Relaxed surfaces of Cr7Se8 (C2/m)

Miller indices refer to the conventional cell with roughly a = 12.2 Å, b = 7.4 Å, c = 8.7 Å, beta = 132.8°. A slab's termination, or an adsorbate's site, needn't be the most stable one. Unless it was free, the lattice is the bulk crystal's, which may come from another functional.

A (11-1) slab (14 Cr and 16 Se atoms, net moment 52 μB), relaxed in r2SCAN with the first 15 atoms held:
30
Lattice="7.1629 0 0 -1.8791 7.2145 0 0 0 24.5235" pbc="T T F"
Se 2.33 0.662 9.949
Se 1.287 4.197 10.054
Cr 3.547 2.944 10.156
Cr 2.561 6.427 10.3
Se 5.821 1.545 10.524
Se 4.847 5.166 10.484
Cr 1.01 2.179 11.683
Se 3.362 2.813 12.841
Se 2.457 6.407 12.882
Cr 4.743 5.146 13.065
Cr 5.636 1.415 13.209
Se 0.733 0.162 13.311
Se -0.31 3.697 13.416
Cr 2.96 0.751 14.533
Cr 2.02 4.359 14.533
Se 0.506 2.063 7.151
Se -0.413 5.703 7.153
Cr 2.742 0.766 7.524
Se 3.931 2.997 7.615
Cr 1.79 4.326 7.584
Se 2.956 6.572 7.749
Cr -0.924 3.624 8.727
Cr 0.028 0 8.762
Se 4.414 4.977 15.703
Cr 0.29 0.106 15.837
Se 5.239 1.389 15.841
Cr -0.593 3.56 15.945
Se 1.611 2.299 16.243
Se 0.542 5.868 16.344
Cr 2.85 6.442 16.975

A (100) slab (21 Cr and 24 Se atoms, net moment 78 μB), relaxed in r2SCAN with the first 15 atoms held:
45
Lattice="7.4741 0 0 0 8.8286 0 0 0 26.1702" pbc="T T F"
Se 3.737 2.545 11.605
Se 0 2.637 11.72
Cr 0 0 12.031
Cr 2.002 4.414 12.031
Cr 5.473 4.414 12.031
Se 0 6.191 12.343
Se 3.737 6.283 12.458
Se 1.815 0.31 13.961
Se 5.66 0.31 13.961
Cr 3.737 2.028 14.132
Cr 1.869 6.5 14.263
Cr 5.606 6.5 14.263
Cr 0 2.145 14.395
Se 1.923 3.863 14.566
Se 5.552 3.863 14.566
Se 0 7.336 7.164
Se 3.737 7.283 7.374
Cr 1.785 0.12 7.681
Cr 5.689 0.12 7.681
Cr 3.737 4.697 7.797
Se 0 2.01 7.883
Se 3.737 2.083 7.875
Se 1.867 5.006 9.527
Se 5.607 5.006 9.527
Cr 0 6.788 9.613
Cr 1.828 2.338 9.732
Cr 5.646 2.338 9.732
Cr 3.737 6.862 9.946
Se 1.814 8.559 10.219
Se 5.66 8.559 10.219
Se 0 6.697 16.049
Se 3.737 6.758 16.102
Cr 1.755 8.546 16.518
Cr 5.719 8.546 16.518
Cr 3.737 4.17 16.592
Se 3.737 1.531 16.787
Se 0 1.573 16.91
Cr 1.907 1.896 18.611
Cr 5.567 1.896 18.611
Se 1.963 4.482 18.589
Se 5.512 4.482 18.589
Cr 0 6.214 18.569
Cr 3.737 6.342 18.81
Se 1.834 8.046 19.019
Se 5.64 8.046 19.019

A (001) slab (14 Cr and 16 Se atoms, net moment 52 μB), relaxed in r2SCAN with the first 11 atoms held:
30
Lattice="7.1629 0 0 -3.2634 6.3763 0 0 0 26.133" pbc="T T F"
Cr 0.869 1.659 11.457
Cr -1.668 3.366 11.457
Cr 2.819 4.847 11.457
Cr 0.143 6.328 11.457
Se 5.68 0.907 12.543
Se 0.592 4.019 12.531
Se 2.189 0.788 13.59
Se 4.195 4.069 13.59
Cr -0.682 4.798 14.635
Cr 7.022 0.086 14.682
Cr 4.299 1.751 14.729
Se 2.425 0.875 7.253
Se 4.225 3.819 7.253
Cr 4.599 1.568 8.24
Cr 1.993 3.162 8.334
Cr -0.975 4.977 8.37
Se -0.403 2.541 9.275
Se 1.454 5.577 9.275
Se -2.138 5.688 10.443
Se 3.234 2.403 10.48
Se -0.563 2.461 15.686
Se 1.452 5.756 15.686
Se -2.076 5.65 16.935
Se 3.116 2.475 17.022
Cr 3.535 0.083 17.915
Cr 0.779 1.722 17.853
Cr 5.436 3.192 17.915
Cr 2.722 4.899 17.853
Se 5.766 0.855 19.02
Se 0.502 4.074 18.98
